Relaxed crystal structures

Ti10Mn2Fe9Pt3 (P4/mmm), relaxed in r2SCAN:
{"group": "P4/mmm", "cell": {"a": 2.937, "c": 37.238}, "sites": [["Pt", "1c", 0.5, 0.5, 0], ["Mn", "2g", 0, 0, 0.047], ["Pt", "2h", 0.5, 0.5, 0.0971], ["Ti", "2g", 0, 0, 0.1433], ["Fe", "2h", 0.5, 0.5, 0.1829], ["Ti", "2g", 0, 0, 0.2233], ["Fe", "2h", 0.5, 0.5, 0.2633], ["Ti", "2g", 0, 0, 0.3024], ["Fe", "2h", 0.5, 0.5, 0.3423], ["Ti", "2g", 0, 0, 0.3815], ["Fe", "2h", 0.5, 0.5, 0.4211], ["Ti", "2g", 0, 0, 0.4605], ["Fe", "1d", 0.5, 0.5, 0.5]]}
